Relaxed crystal structures

Rb2MnCl5 (Cmcm), relaxed in r2SCAN+U+rVV10:
{"group": "Cmcm", "cell": {"a": 10.251, "b": 9.285, "c": 9.826}, "sites": [["Rb", "8e", 0.2791, 0, 0], ["Mn", "4c", 0, 0.2543, 0.25], ["Cl", "4c", 0, 0.5122, 0.25], ["Cl", "8g", 0.223, 0.2373, 0.25], ["Cl", "8f", 0, 0.2053, 0.0203]]}
